Relaxed point defects in HgZn3O4 (Pmn21)

Each is one defect in a periodic cell, named by the atoms that it adds and removes. Nearby atoms may have rearranged, and its site needn't be the most stable one. Unless it was free, the lattice is the bulk crystal's, which may come from another functional.

One interstitial Li atom (Hg8LiO32Zn24), relaxed in r2SCAN with the lattice free:
65
Lattice="6.6904 -5.7709 5.4276 6.6904 5.7709 -5.4276 26.7614 0.0179 10.8744" pbc="T T T"
O 5.167 3.776 -3.478
O 8.187 3.776 -3.478
O 11.551 1.998 -0.808
O 8.518 2.057 -0.74
O 16.693 4.896 -0.373
Hg 13.367 0.914 -0.01
Hg 6.677 0.969 0.009
Zn 10.032 1.022 -0.045
Zn 15.059 3.791 -0.027
O 5.162 -1.975 1.927
O 8.192 -1.975 1.927
O 10.09 1.164 1.923
O 16.645 1.164 1.923
O 18.553 3.757 1.978
O 21.562 3.757 1.978
O 13.367 0.92 2.285
O 20.058 0.998 2.35
Zn 18.272 1.903 2.611
Zn 21.843 1.903 2.611
Zn 6.677 -0.965 2.664
Zn 13.367 -1.009 2.725
Zn 15.012 1.962 2.688
Hg 10.018 -0.966 2.777
Hg 16.717 -0.966 2.777
Li 20.058 2.687 4.062
O 8.493 -3.773 4.619
O 20.058 -1.245 4.623
O 21.753 2.047 4.636
O 24.864 2.048 4.645
O 11.527 -3.714 4.688
O 13.367 -1.158 4.695
O 30.081 4.887 4.987
O 16.732 -0.875 5.055
Zn 10.012 -4.748 5.383
Zn 18.365 -1.98 5.4
Zn 11.689 -1.896 5.436
Zn 15.046 -1.896 5.436
Hg 26.748 1.023 5.374
Zn 23.325 1.086 5.401
Zn 28.437 3.855 5.418
Hg 20.058 0.663 5.679
O 18.555 -1.994 7.363
O 21.56 -1.994 7.363
O 23.384 1.257 7.373
O 30.112 1.257 7.373
O 26.748 0.979 7.691
O 33.438 0.948 7.852
Zn 18.412 -3.809 8.116
Hg 23.397 -0.895 8.108
Zn 26.748 -0.917 8.065
Hg 30.099 -0.895 8.108
Zn 28.416 1.989 8.1
Zn 20.058 -1.043 8.198
Zn 31.757 1.997 8.178
Zn 35.12 1.997 8.178
O 21.942 -3.723 10.073
O 25.052 -3.724 10.064
O 26.748 -1.263 10.058
O 33.438 -1.17 10.144
O 30.105 -0.884 10.415
Zn 23.481 -4.685 10.829
Zn 31.749 -1.916 10.845
Zn 25.003 -1.883 10.891
Zn 28.493 -1.883 10.891
Zn 31.771 -3.782 13.528
